Relaxed structures: P21/m Ir4Si5(001) on I-42m Cu2CdSiTe4(103)

6 cells of Ir4Si5(001) on 2 of Cu2CdSiTe4(103), with [100] along [010]; the film is strained by +3.8% and +0.7% in the plane and −0.9% along its normal. The learned potential PET-MAD placed the film on the substrate, for up to three pairs of terminations. DFT then relaxed up to 6 Å on each side of the interface, with the rest of the substrate held and the rest of the film rigid, and the same atoms of each slab alone.

The interface (14 Cd, 28 Cu, 48 Ir, 74 Si and 56 Te atoms), relaxed in r2SCAN+rVV10:
220
Lattice="6.1193 0 0 0 21.8166 0 0 0 48" pbc="T T F"
Te 1.864 9.745 6.999
Te 4.923 20.653 6.999
Te 2.077 5.225 7.409
Te 5.136 16.134 7.409
Cu 3.164 0.31 7.794
Cu 0.104 11.218 7.794
Cd 0.611 7.434 8.129
Cd 3.671 18.342 8.129
Te 1.204 1.507 8.575
Te 4.264 12.416 8.575
Cu 0.483 4.099 8.873
Cu 3.542 15.007 8.873
Si 3.13 10.191 9.128
Si 0.07 21.099 9.128
Cu 2.776 5.985 9.745
Te 4.435 8.062 9.691
Cu 5.836 16.893 9.745
Te 1.375 18.97 9.691
Te 4.625 4.168 10.381
Te 1.565 15.076 10.381
Cd 3.063 1.815 10.726
Cd 0.003 12.723 10.726
Te 1.655 10.467 11.208
Te 4.715 21.375 11.208
Cu 6.099 8.546 11.573
Cu 3.039 19.455 11.573
Te 1.409 6.438 11.872
Te 4.469 17.346 11.872
Si 0 4.405 12.423
Si 3.06 15.313 12.423
Te 1.405 2.363 13.003
Te 4.465 13.271 13.003
Cu 0 0.238 13.249
Cu 3.06 11.146 13.249
Te 4.714 9.231 13.631
Te 1.655 20.14 13.631
Cd 3.06 6.979 14.076
Cd 0 17.888 14.076
Te 4.714 4.727 14.521
Te 1.655 15.636 14.521
Cu 3.06 2.812 14.903
Cu 0 13.721 14.903
Te 4.465 0.688 15.149
Te 1.405 11.596 15.149
Si 0 9.554 15.729
Si 3.06 20.462 15.729
Te 1.405 7.512 16.309
Te 4.465 18.42 16.309
Cu 0 5.387 16.556
Cu 3.06 16.295 16.556
Te 1.655 3.472 16.938
Te 4.714 14.38 16.938
Cd 0 1.22 17.382
Cd 3.06 12.128 17.382
Te 4.714 9.876 17.827
Te 1.655 20.785 17.827
Cu 3.06 7.962 18.209
Cu 0 18.87 18.209
Te 4.465 5.837 18.456
Te 1.405 16.745 18.456
Si 3.06 3.795 19.036
Si 0 14.703 19.036
Te 4.465 1.753 19.615
Te 1.405 12.661 19.615
Cu 0 10.536 19.862
Cu 3.06 21.445 19.862
Te 1.655 8.621 20.244
Te 4.714 19.53 20.244
Cd 0 6.369 20.689
Cd 3.06 17.278 20.689
Te 1.655 4.117 21.134
Te 4.714 15.026 21.134
Cu 0 2.202 21.515
Cu 3.06 13.111 21.515
Te 1.405 0.077 21.762
Te 4.465 10.986 21.762
Si 3.06 8.944 22.342
Si 0 19.852 22.342
Te 4.465 6.902 22.922
Te 1.405 17.81 22.922
Cu 3.06 4.777 23.169
Cu 0 15.685 23.169
Te 4.714 2.862 23.55
Te 1.655 13.77 23.55
Cd 6.072 11.597 24.001
Cd 2.945 0.709 24.076
Te 4.579 20.216 24.34
Te 1.635 9.343 24.388
Cu 0.034 7.409 24.722
Cu 3.083 18.169 24.813
Te 1.391 5.292 24.985
Te 4.526 16.072 25.128
Si 6.063 3.306 25.68
Si 3.066 14.098 25.695
Cu 0.137 21.038 26.043
Cu 3.139 9.968 26.312
Te 4.526 12.088 26.316
Te 1.408 1.347 26.438
Te 4.776 8.107 26.723
Te 1.419 19.014 26.78
Cd 3.173 5.914 27.131
Te 4.427 3.437 27.673
Te 1.584 14.206 27.864
Te 4.467 21.341 28.043
Te 4.32 17.446 28.128
Te 1.447 10.253 28.188
Cu 6.028 12.292 28.489
Te 0.888 5.753 28.878
Cd 0.942 16.725 28.942
Si 0.134 8.225 28.969
Cu 1.295 1.026 29.101
Si 1.639 19.583 29.268
Si 4.681 1.172 30.034
Si 4.336 12.185 30.028
Si 4.653 19.496 29.959
Si 4.13 4.684 30.181
Si 4.203 8.529 30.181
Si 4.242 15.841 30.18
Ir 2.87 13.98 30.335
Ir 2.877 10.398 30.432
Ir 2.95 21.226 30.403
Ir 2.925 2.652 30.494
Ir 2.862 6.652 30.453
Ir 2.923 17.905 30.489
Ir 0.138 4.802 31.401
Ir 0.341 8.547 31.446
Ir 0.253 12.235 31.386
Ir 0.417 19.411 31.402
Ir 0.404 1.337 31.504
Ir 0.17 15.733 31.485
Si 4.861 6.703 31.846
Si 4.871 10.387 31.837
Si 4.761 13.956 31.842
Si 4.823 2.986 31.89
Si 4.9 17.645 31.893
Si 4.985 21.258 31.87
Si 2.211 10.392 32.645
Si 2.159 14.002 32.575
Si 2.269 21.293 32.634
Si 2.137 3.059 32.659
Si 2.213 6.734 32.673
Si 2.234 17.618 32.7
Si 5.471 1.261 33.641
Si 5.451 4.881 33.603
Si 5.45 8.546 33.607
Si 5.474 12.185 33.576
Si 5.432 15.793 33.644
Si 5.495 19.444 33.614
Ir 1.649 1.24 34.201
Ir 4.091 3.068 34.166
Ir 1.648 4.91 34.161
Ir 4.124 6.718 34.169
Ir 1.636 8.552 34.175
Ir 4.127 10.373 34.169
Ir 1.644 12.196 34.163
Ir 4.09 13.969 34.156
Ir 1.637 15.794 34.171
Ir 4.136 17.646 34.195
Ir 1.654 19.476 34.169
Ir 4.142 21.248 34.161
Si 0.323 3.088 35.309
Si 0.323 6.724 35.309
Si 0.323 10.361 35.309
Si 0.323 13.997 35.309
Si 0.323 17.633 35.309
Si 0.323 21.269 35.309
Si 3.279 1.256 36.013
Si 3.279 4.892 36.013
Si 3.279 8.528 36.013
Si 3.279 12.164 36.013
Si 3.279 15.8 36.013
Si 3.279 19.436 36.013
Ir 0.985 1.264 36.916
Ir 4.617 3.078 36.913
Ir 0.985 4.9 36.916
Ir 4.617 6.714 36.913
Ir 0.985 8.536 36.916
Ir 4.617 10.35 36.913
Ir 0.985 12.172 36.916
Ir 4.617 13.986 36.913
Ir 0.985 15.808 36.916
Ir 4.617 17.622 36.913
Ir 0.985 19.445 36.916
Ir 4.617 21.258 36.913
Si 2.316 3.081 37.842
Si 2.316 6.717 37.842
Si 2.316 10.353 37.842
Si 2.316 13.989 37.842
Si 2.316 17.625 37.842
Si 2.316 21.261 37.842
Si 5.321 1.261 38.553
Si 5.321 4.897 38.553
Si 5.321 8.533 38.553
Si 5.321 12.169 38.553
Si 5.321 15.806 38.553
Si 5.321 19.442 38.553
Ir 1.498 1.259 39.631
Ir 1.498 4.896 39.631
Ir 1.498 8.532 39.631
Ir 1.498 12.168 39.631
Ir 1.498 15.804 39.631
Ir 1.498 19.44 39.631
Ir 4.015 3.079 39.668
Ir 4.015 6.715 39.668
Ir 4.015 10.351 39.668
Ir 4.015 13.987 39.668
Ir 4.015 17.623 39.668
Ir 4.015 21.26 39.668
Si 0.202 3.08 40.26
Si 0.202 6.716 40.26
Si 0.202 10.352 40.26
Si 0.202 13.988 40.26
Si 0.202 17.624 40.26
Si 0.202 21.261 40.26
Si 3.377 1.262 41.039
Si 3.377 4.899 41.039
Si 3.377 8.535 41.039
Si 3.377 12.171 41.039
Si 3.377 15.807 41.039
Si 3.377 19.443 41.039

The strained slab of P21/m Ir4Si5(001) alone (48 Ir and 60 Si atoms), relaxed in r2SCAN+rVV10:
108
Lattice="6.1193 0 0 0 21.8166 0 0 0 25.6" pbc="T T F"
Si 4.701 1.283 7.232
Si 4.701 8.556 7.232
Si 4.701 15.828 7.232
Si 4.021 4.921 7.566
Si 4.021 12.193 7.565
Si 4.021 19.465 7.566
Ir 2.989 2.823 7.746
Ir 2.986 7.018 7.748
Ir 2.988 10.095 7.746
Ir 2.986 14.29 7.748
Ir 2.989 17.368 7.746
Ir 2.986 21.562 7.748
Ir 0.396 1.285 8.804
Ir 0.06 4.921 8.787
Ir 0.396 8.557 8.804
Ir 0.06 12.193 8.787
Ir 0.396 15.829 8.804
Ir 0.06 19.465 8.787
Si 4.844 3.031 9.134
Si 4.843 6.811 9.134
Si 4.843 10.303 9.134
Si 4.843 14.083 9.134
Si 4.844 17.575 9.134
Si 4.843 21.355 9.134
Si 2.075 3.095 9.873
Si 2.073 6.745 9.875
Si 2.074 10.367 9.873
Si 2.074 14.017 9.875
Si 2.075 17.639 9.873
Si 2.074 21.289 9.875
Si 5.417 1.284 10.897
Si 5.353 4.92 10.917
Si 5.417 8.557 10.897
Si 5.353 12.192 10.917
Si 5.417 15.829 10.897
Si 5.353 19.465 10.917
Ir 4.029 3.081 11.433
Ir 4.03 6.76 11.433
Ir 4.029 10.353 11.433
Ir 4.03 14.032 11.433
Ir 4.03 17.625 11.433
Ir 4.03 21.304 11.433
Ir 1.578 1.284 11.505
Ir 1.571 4.92 11.454
Ir 1.578 8.556 11.504
Ir 1.571 12.192 11.454
Ir 1.578 15.829 11.505
Ir 1.571 19.464 11.454
Si 0.252 3.104 12.591
Si 0.252 6.74 12.591
Si 0.252 10.376 12.591
Si 0.252 14.012 12.591
Si 0.252 17.648 12.591
Si 0.252 21.284 12.591
Si 3.208 1.271 13.294
Si 3.208 4.907 13.294
Si 3.208 8.543 13.294
Si 3.208 12.18 13.294
Si 3.208 15.816 13.294
Si 3.208 19.452 13.294
Ir 0.914 1.28 14.198
Ir 4.546 3.093 14.195
Ir 0.914 4.916 14.198
Ir 4.546 6.729 14.195
Ir 0.914 8.552 14.198
Ir 4.546 10.365 14.195
Ir 0.914 12.188 14.198
Ir 4.546 14.001 14.195
Ir 0.914 15.824 14.198
Ir 4.546 17.638 14.195
Ir 0.914 19.46 14.198
Ir 4.546 21.274 14.195
Si 2.246 3.096 15.124
Si 2.246 6.732 15.124
Si 2.246 10.368 15.124
Si 2.246 14.005 15.124
Si 2.246 17.641 15.124
Si 2.246 21.277 15.124
Si 5.25 1.277 15.835
Si 5.25 4.913 15.835
Si 5.25 8.549 15.835
Si 5.25 12.185 15.835
Si 5.25 15.821 15.835
Si 5.25 19.457 15.835
Ir 1.427 1.275 16.913
Ir 1.427 4.911 16.913
Ir 1.427 8.547 16.913
Ir 1.427 12.183 16.913
Ir 1.427 15.819 16.913
Ir 1.427 19.456 16.913
Ir 3.944 3.095 16.95
Ir 3.944 6.731 16.95
Ir 3.944 10.367 16.95
Ir 3.944 14.003 16.95
Ir 3.944 17.639 16.95
Ir 3.944 21.275 16.95
Si 0.131 3.095 17.541
Si 0.131 6.732 17.541
Si 0.131 10.368 17.541
Si 0.131 14.004 17.541
Si 0.131 17.64 17.541
Si 0.131 21.276 17.541
Si 3.306 1.278 18.32
Si 3.306 4.914 18.32
Si 3.306 8.55 18.32
Si 3.306 12.186 18.32
Si 3.306 15.822 18.32
Si 3.306 19.459 18.32

The interface (14 Cd, 28 Cu, 48 Ir, 74 Si and 56 Te atoms), relaxed in r2SCAN+rVV10:
220
Lattice="6.1193 0 0 0 21.8166 0 0 0 48" pbc="T T F"
Te 1.325 1.288 6.851
Te 4.385 12.197 6.851
Te 4.573 8.078 7.647
Te 1.513 18.986 7.647
Si 3.523 10.256 7.971
Si 0.463 21.164 7.971
Te 4.889 4.119 8.478
Te 1.829 15.027 8.478
Cd 3.125 1.987 8.942
Cu 3.477 6.166 8.863
Cd 0.066 12.896 8.942
Cu 0.418 17.074 8.863
Te 1.569 10.469 9.482
Te 4.629 21.378 9.482
Cu 5.97 8.532 9.761
Cu 2.91 19.441 9.761
Te 1.353 6.479 10.127
Te 4.412 17.387 10.127
Si 0.002 4.386 10.649
Si 3.062 15.294 10.649
Te 1.43 2.363 11.216
Te 4.489 13.271 11.216
Cu 6.108 0.261 11.47
Cu 3.049 11.169 11.47
Te 4.689 9.24 11.877
Te 1.629 20.148 11.877
Cd 3.06 6.979 12.309
Cd 0 17.888 12.309
Te 4.714 4.727 12.753
Te 1.655 15.636 12.753
Cu 3.06 2.812 13.135
Cu 0 13.721 13.135
Te 4.465 0.688 13.382
Te 1.405 11.596 13.382
Si 0 9.554 13.962
Si 3.06 20.462 13.962
Te 1.405 7.512 14.541
Te 4.465 18.42 14.541
Cu 0 5.387 14.788
Cu 3.06 16.295 14.788
Te 1.655 3.472 15.17
Te 4.714 14.38 15.17
Cd 0 1.22 15.615
Cd 3.06 12.128 15.615
Te 4.714 9.876 16.06
Te 1.655 20.785 16.06
Cu 3.06 7.962 16.442
Cu 0 18.87 16.442
Te 4.465 5.837 16.688
Te 1.405 16.745 16.688
Si 3.06 3.795 17.268
Si 0 14.703 17.268
Te 4.465 1.753 17.848
Te 1.405 12.661 17.848
Cu 0 10.536 18.095
Cu 3.06 21.445 18.095
Te 1.655 8.621 18.477
Te 4.714 19.53 18.477
Cd 0 6.369 18.921
Cd 3.06 17.278 18.921
Te 1.655 4.117 19.366
Te 4.714 15.026 19.366
Cu 0 2.202 19.748
Cu 3.06 13.111 19.748
Te 1.405 0.077 19.995
Te 4.465 10.986 19.995
Si 3.06 8.944 20.575
Si 0 19.852 20.575
Te 4.465 6.902 21.154
Te 1.405 17.81 21.154
Cu 3.06 4.777 21.401
Cu 0 15.685 21.401
Te 4.714 2.862 21.783
Te 1.655 13.77 21.783
Cd 3.06 0.61 22.228
Cd 0 11.518 22.228
Te 1.655 9.266 22.672
Te 4.714 20.175 22.672
Cu 0 7.351 23.054
Cu 3.06 18.26 23.054
Te 1.405 5.227 23.301
Te 4.465 16.135 23.301
Si 0 3.185 23.881
Si 3.06 14.093 23.881
Te 1.331 1.09 24.37
Cu 3.339 9.999 24.409
Te 4.589 12.168 24.507
Cu 6.104 20.739 24.778
Te 4.63 7.941 25.067
Te 1.753 18.935 25.133
Cd 0.127 16.7 25.484
Cd 3.052 5.596 25.576
Te 1.399 10.432 26.02
Cu 3.077 1.694 26.067
Te 4.826 3.514 26.068
Te 1.718 14.38 26.076
Cu 6.106 12.538 26.581
Te 4.39 21.371 26.596
Si 0.195 8.399 26.888
Te 4.256 16.916 27.589
Si 3.143 19.309 27.555
Te 1.165 6.238 27.748
Te 1.571 2.3 28.085
Cd 3.041 10.884 28.153
Cu 3.039 14.673 28.419
Te 0.732 19.65 28.554
Te 5.457 13.545 28.868
Cd 5.504 0.664 29.012
Te 5.482 9.575 28.988
Cu 5.745 4.557 29.176
Cu 5.269 17.843 29.712
Cu 5.296 6.931 29.809
Si 3.342 19.643 30.037
Si 3.408 5.004 30.114
Si 2.905 12.539 30.16
Si 2.841 1.461 30.293
Si 2.74 16.146 30.316
Ir 1.674 6.621 30.496
Si 2.604 8.7 30.476
Ir 1.36 14.233 30.526
Ir 1.628 3.499 30.593
Ir 1.449 10.685 30.558
Ir 1.553 18.119 30.634
Ir 1.621 21.272 30.553
Ir 4.708 8.784 31.533
Ir 4.922 12.547 31.53
Ir 4.96 1.466 31.588
Ir 4.822 16.03 31.602
Ir 5.203 5.071 31.674
Ir 5.141 19.62 31.652
Si 3.51 3.314 32.032
Si 3.489 6.815 32.033
Si 3.384 10.712 31.997
Si 3.308 14.277 32.016
Si 3.459 17.918 32.033
Si 3.518 21.424 31.996
Si 0.874 6.887 32.736
Si 0.847 21.506 32.746
Si 0.853 3.348 32.781
Si 0.794 10.574 32.815
Si 0.757 14.282 32.801
Si 0.809 17.861 32.828
Si 4.074 12.446 33.744
Si 4.071 1.482 33.76
Si 4.116 5.108 33.792
Si 4.059 8.785 33.763
Si 4.052 16.053 33.785
Si 4.109 19.689 33.768
Ir 0.26 1.494 34.302
Ir 2.746 3.306 34.337
Ir 2.748 6.923 34.324
Ir 0.281 8.732 34.293
Ir 2.721 10.631 34.318
Ir 0.249 12.425 34.314
Ir 2.69 14.232 34.327
Ir 0.252 16.06 34.341
Ir 2.737 17.892 34.341
Ir 2.737 21.485 34.313
Ir 0.289 5.145 34.37
Ir 0.276 19.711 34.352
Si 5.06 3.323 35.463
Si 5.06 6.96 35.463
Si 5.06 10.596 35.463
Si 5.06 14.232 35.463
Si 5.06 17.868 35.463
Si 5.06 21.504 35.463
Si 1.897 1.491 36.167
Si 1.897 5.127 36.167
Si 1.897 8.763 36.167
Si 1.897 12.399 36.167
Si 1.897 16.035 36.167
Si 1.897 19.671 36.167
Ir 5.722 1.499 37.07
Ir 3.235 3.313 37.067
Ir 5.722 5.135 37.07
Ir 3.235 6.949 37.067
Ir 5.722 8.771 37.07
Ir 3.235 10.585 37.067
Ir 5.722 12.407 37.07
Ir 3.235 14.221 37.067
Ir 5.722 16.044 37.07
Ir 3.235 17.857 37.067
Ir 5.722 19.68 37.07
Ir 3.235 21.493 37.067
Si 0.935 3.316 37.996
Si 0.935 6.952 37.996
Si 0.935 10.588 37.996
Si 0.935 14.224 37.996
Si 0.935 17.86 37.996
Si 0.935 21.496 37.996
Si 3.939 1.496 38.708
Si 3.939 5.132 38.708
Si 3.939 8.769 38.708
Si 3.939 12.405 38.708
Si 3.939 16.041 38.708
Si 3.939 19.677 38.708
Ir 0.116 1.495 39.785
Ir 2.633 3.314 39.822
Ir 0.116 5.131 39.785
Ir 2.633 6.95 39.822
Ir 0.116 8.767 39.785
Ir 2.633 10.586 39.822
Ir 0.116 12.403 39.785
Ir 2.633 14.223 39.822
Ir 0.116 16.039 39.785
Ir 2.633 17.859 39.822
Ir 0.116 19.675 39.785
Ir 2.633 21.495 39.822
Si 4.939 3.315 40.414
Si 4.939 6.951 40.414
Si 4.939 10.587 40.414
Si 4.939 14.223 40.414
Si 4.939 17.86 40.414
Si 4.939 21.496 40.414
Si 1.995 1.498 41.193
Si 1.995 5.134 41.193
Si 1.995 8.77 41.193
Si 1.995 12.406 41.193
Si 1.995 16.042 41.193
Si 1.995 19.678 41.193

The interface (14 Cd, 28 Cu, 48 Ir, 74 Si and 56 Te atoms), relaxed in r2SCAN+rVV10:
220
Lattice="6.1193 0 0 0 21.8166 0 0 0 48" pbc="T T F"
Te 1.864 9.745 6.957
Te 4.923 20.653 6.957
Te 2.077 5.225 7.367
Te 5.136 16.134 7.367
Cu 3.164 0.31 7.751
Cu 0.104 11.218 7.751
Cd 0.611 7.434 8.086
Cd 3.671 18.342 8.086
Te 1.204 1.507 8.532
Te 4.264 12.416 8.532
Cu 0.483 4.099 8.83
Cu 3.542 15.007 8.83
Si 3.13 10.191 9.085
Si 0.07 21.099 9.085
Te 4.435 8.062 9.649
Te 1.375 18.97 9.649
Cu 2.776 5.985 9.702
Cu 5.836 16.893 9.702
Te 4.625 4.168 10.338
Te 1.565 15.076 10.338
Cd 3.063 1.815 10.684
Cd 0.003 12.723 10.684
Te 1.655 10.467 11.165
Te 4.715 21.375 11.165
Cu 6.099 8.546 11.53
Cu 3.039 19.455 11.53
Te 1.409 6.438 11.83
Te 4.469 17.346 11.83
Si 0 4.405 12.38
Si 3.06 15.313 12.38
Te 1.405 2.363 12.96
Te 4.465 13.271 12.96
Cu 0 0.238 13.207
Cu 3.06 11.146 13.207
Te 4.714 9.231 13.589
Te 1.655 20.14 13.589
Cd 3.06 6.979 14.033
Cd 0 17.888 14.033
Te 4.714 4.727 14.478
Te 1.655 15.636 14.478
Cu 3.06 2.812 14.86
Cu 0 13.721 14.86
Te 4.465 0.688 15.107
Te 1.405 11.596 15.107
Si 0 9.554 15.687
Si 3.06 20.462 15.687
Te 1.405 7.512 16.266
Te 4.465 18.42 16.266
Cu 0 5.387 16.513
Cu 3.06 16.295 16.513
Te 1.655 3.472 16.895
Te 4.714 14.38 16.895
Cd 0 1.22 17.34
Cd 3.06 12.128 17.34
Te 4.714 9.876 17.785
Te 1.655 20.785 17.785
Cu 3.06 7.962 18.166
Cu 0 18.87 18.166
Te 4.465 5.837 18.413
Te 1.405 16.745 18.413
Si 3.06 3.795 18.993
Si 0 14.703 18.993
Te 4.465 1.753 19.573
Te 1.405 12.661 19.573
Cu 0 10.536 19.82
Cu 3.06 21.445 19.82
Te 1.655 8.621 20.201
Te 4.714 19.53 20.201
Cd 0 6.369 20.646
Cd 3.06 17.278 20.646
Te 1.655 4.117 21.091
Te 4.714 15.026 21.091
Cu 0 2.202 21.473
Cu 3.06 13.111 21.473
Te 1.405 0.077 21.72
Te 4.465 10.986 21.72
Si 3.06 8.944 22.299
Si 0 19.852 22.299
Te 4.465 6.902 22.879
Te 1.405 17.81 22.879
Cu 3.06 4.777 23.126
Cu 0 15.685 23.126
Te 4.714 2.862 23.508
Te 1.655 13.77 23.508
Cd 3.064 0.641 23.907
Cd 6.087 11.556 23.999
Te 1.644 9.285 24.404
Te 4.708 20.238 24.372
Cu 3.106 18.325 24.663
Cu 0.052 7.267 24.79
Te 4.354 16.136 24.867
Te 1.489 5.169 25.123
Si 0.045 3.154 25.582
Si 2.984 14.157 25.719
Te 1.443 1.105 26.141
Cu 3.252 10.002 26.276
Te 4.563 12.203 26.348
Te 1.608 19.059 26.545
Cu 5.998 20.934 26.492
Te 4.729 8 26.825
Cd 0.084 16.794 26.832
Te 4.853 3.106 27.801
Te 1.44 14.594 27.799
Te 1.572 10.667 28.12
Te 1.442 6.184 28.34
Cu 2.773 1.471 28.383
Te 4.353 21.137 28.441
Cd 4.153 5.731 28.647
Cu 5.98 12.568 28.552
Si 6.019 8.887 28.809
Te 4.204 16.962 28.829
Si 2.744 19.106 28.793
Si 1 2.675 29.509
Ir 1.462 4.716 30.532
Ir 1.484 0.701 30.57
Ir 1.161 7.812 30.569
Ir 1.296 11.679 30.601
Ir 1.293 15.303 30.564
Si 5.838 20.892 30.629
Si 5.533 6.173 30.745
Si 5.801 13.573 30.693
Si 5.982 17.306 30.659
Ir 1.43 19.164 30.676
Si 5.685 9.941 30.79
Si 2.857 2.666 31.474
Si 2.764 13.564 31.53
Si 2.689 9.963 31.622
Si 2.828 6.302 31.727
Si 2.762 17.312 31.656
Si 2.813 20.866 31.705
Si 6.079 1.017 32.298
Si 6.083 4.337 32.35
Si 6.09 11.791 32.545
Si 6.104 15.448 32.465
Si 6.08 19.111 32.543
Si 6.05 8.087 32.551
Ir 4.729 13.623 32.936
Ir 4.671 2.675 33.049
Ir 4.701 9.961 32.99
Ir 4.761 17.263 32.988
Ir 4.774 20.975 32.972
Ir 4.752 6.228 33.074
Ir 2.257 0.943 33.219
Ir 2.238 4.394 33.199
Ir 2.254 8.153 33.187
Ir 2.267 11.804 33.221
Ir 2.298 15.423 33.185
Ir 2.296 19.077 33.291
Si 0.846 2.658 34.189
Si 0.945 6.242 34.195
Si 0.93 9.961 34.241
Si 0.932 13.628 34.225
Si 0.934 17.233 34.223
Si 0.932 20.945 34.193
Si 3.932 0.874 34.941
Si 3.926 4.478 34.947
Si 3.935 15.418 34.946
Si 3.923 8.129 34.955
Si 3.927 11.779 34.968
Si 3.945 19.048 34.992
Ir 5.261 2.681 35.836
Ir 5.261 6.317 35.836
Ir 5.261 9.953 35.836
Ir 5.261 13.589 35.836
Ir 5.261 17.226 35.836
Ir 5.261 20.862 35.836
Ir 1.635 0.869 35.884
Ir 1.635 4.505 35.884
Ir 1.635 8.141 35.884
Ir 1.635 11.777 35.884
Ir 1.635 15.413 35.884
Ir 1.635 19.049 35.884
Si 2.957 2.685 36.75
Si 2.957 6.321 36.75
Si 2.957 9.957 36.75
Si 2.957 13.593 36.75
Si 2.957 17.23 36.75
Si 2.957 20.866 36.75
Si 5.915 0.865 37.462
Si 5.915 4.501 37.462
Si 5.915 8.137 37.462
Si 5.915 11.773 37.462
Si 5.915 15.409 37.462
Si 5.915 19.045 37.462
Ir 4.571 2.684 38.509
Ir 4.571 6.32 38.509
Ir 4.571 9.956 38.509
Ir 4.571 13.592 38.509
Ir 4.571 17.228 38.509
Ir 4.571 20.864 38.509
Ir 2.162 0.864 38.706
Ir 2.162 4.5 38.706
Ir 2.162 8.137 38.706
Ir 2.162 11.773 38.706
Ir 2.162 15.409 38.706
Ir 2.162 19.045 38.706
Si 0.791 2.683 39.127
Si 0.791 6.319 39.127
Si 0.791 9.956 39.127
Si 0.791 13.592 39.127
Si 0.791 17.228 39.127
Si 0.791 20.864 39.127
Si 4.137 0.868 40.144
Si 4.137 4.504 40.144
Si 4.137 8.14 40.144
Si 4.137 11.776 40.144
Si 4.137 15.412 40.144
Si 4.137 19.048 40.144
Si 1.081 0.866 40.951
Si 1.081 4.502 40.951
Si 1.081 8.139 40.951
Si 1.081 11.775 40.951
Si 1.081 15.411 40.951
Si 1.081 19.047 40.951
Ir 5.728 2.684 41.069
Ir 5.728 6.32 41.069
Ir 5.728 9.956 41.069
Ir 5.728 13.592 41.069
Ir 5.728 17.228 41.069
Ir 5.728 20.864 41.069

The strained slab of P21/m Ir4Si5(001) alone (48 Ir and 60 Si atoms), relaxed in r2SCAN+rVV10:
108
Lattice="6.1193 0 0 0 21.8166 0 0 0 25.6" pbc="T T F"
Si 0.961 2.766 7.211
Ir 1.383 0.711 7.998
Ir 1.284 4.834 7.992
Ir 1.195 11.716 8.05
Ir 1.203 15.363 8.048
Si 5.609 6.354 8.095
Ir 1.211 8.001 8.063
Ir 1.229 19.045 8.06
Si 5.892 9.87 8.183
Si 5.858 13.548 8.155
Si 5.888 17.209 8.172
Si 5.86 20.84 8.176
Si 2.935 6.384 8.848
Si 2.765 13.556 8.94
Si 2.773 17.217 8.916
Si 2.821 20.784 8.947
Si 2.869 2.638 8.967
Si 2.738 9.869 8.953
Si 6.074 0.998 9.779
Si 6.053 4.368 9.786
Si 6.113 8.061 9.993
Si 6.101 11.724 9.975
Si 6.105 15.374 9.971
Si 6.108 19.031 9.977
Ir 4.734 6.245 10.443
Ir 4.737 9.894 10.378
Ir 4.736 13.55 10.389
Ir 4.741 17.204 10.385
Ir 4.767 20.897 10.367
Ir 4.676 2.666 10.499
Ir 2.276 0.822 10.617
Ir 2.267 4.473 10.58
Ir 2.322 8.071 10.632
Ir 2.315 11.73 10.616
Ir 2.319 15.386 10.618
Ir 2.324 19.02 10.63
Si 0.93 2.661 11.588
Si 0.932 6.232 11.59
Si 0.985 9.903 11.644
Si 0.98 13.557 11.635
Si 0.975 17.198 11.645
Si 0.941 20.872 11.599
Si 3.948 0.838 12.343
Si 3.938 4.455 12.331
Si 3.945 8.1 12.378
Si 3.95 11.736 12.36
Si 3.95 15.375 12.362
Si 3.947 19.013 12.374
Ir 5.278 2.647 13.237
Ir 5.278 6.283 13.237
Ir 5.278 9.919 13.237
Ir 5.278 13.555 13.237
Ir 5.278 17.191 13.237
Ir 5.278 20.827 13.237
Ir 1.651 0.834 13.286
Ir 1.651 4.47 13.286
Ir 1.651 8.107 13.286
Ir 1.651 11.743 13.286
Ir 1.651 15.379 13.286
Ir 1.651 19.015 13.286
Si 2.973 2.651 14.152
Si 2.973 6.287 14.152
Si 2.973 9.923 14.152
Si 2.973 13.559 14.152
Si 2.973 17.195 14.152
Si 2.973 20.831 14.152
Si 5.931 0.83 14.863
Si 5.931 4.466 14.863
Si 5.931 8.102 14.863
Si 5.931 11.739 14.863
Si 5.931 15.375 14.863
Si 5.931 19.011 14.863
Ir 4.587 2.649 15.91
Ir 4.587 6.285 15.91
Ir 4.587 9.922 15.91
Ir 4.587 13.558 15.91
Ir 4.587 17.194 15.91
Ir 4.587 20.83 15.91
Ir 2.179 0.83 16.107
Ir 2.179 4.466 16.107
Ir 2.179 8.102 16.107
Ir 2.179 11.738 16.107
Ir 2.179 15.374 16.107
Ir 2.179 19.011 16.107
Si 0.808 2.649 16.529
Si 0.808 6.285 16.529
Si 0.808 9.921 16.529
Si 0.808 13.557 16.529
Si 0.808 17.193 16.529
Si 0.808 20.829 16.529
Si 4.153 0.833 17.545
Si 4.153 4.469 17.545
Si 4.153 8.105 17.545
Si 4.153 11.742 17.545
Si 4.153 15.378 17.545
Si 4.153 19.014 17.545
Si 1.097 0.832 18.353
Si 1.097 4.468 18.353
Si 1.097 8.104 18.353
Si 1.097 11.74 18.353
Si 1.097 15.376 18.353
Si 1.097 19.012 18.353
Ir 5.744 2.649 18.471
Ir 5.744 6.285 18.471
Ir 5.744 9.921 18.471
Ir 5.744 13.558 18.471
Ir 5.744 17.194 18.471
Ir 5.744 20.83 18.471
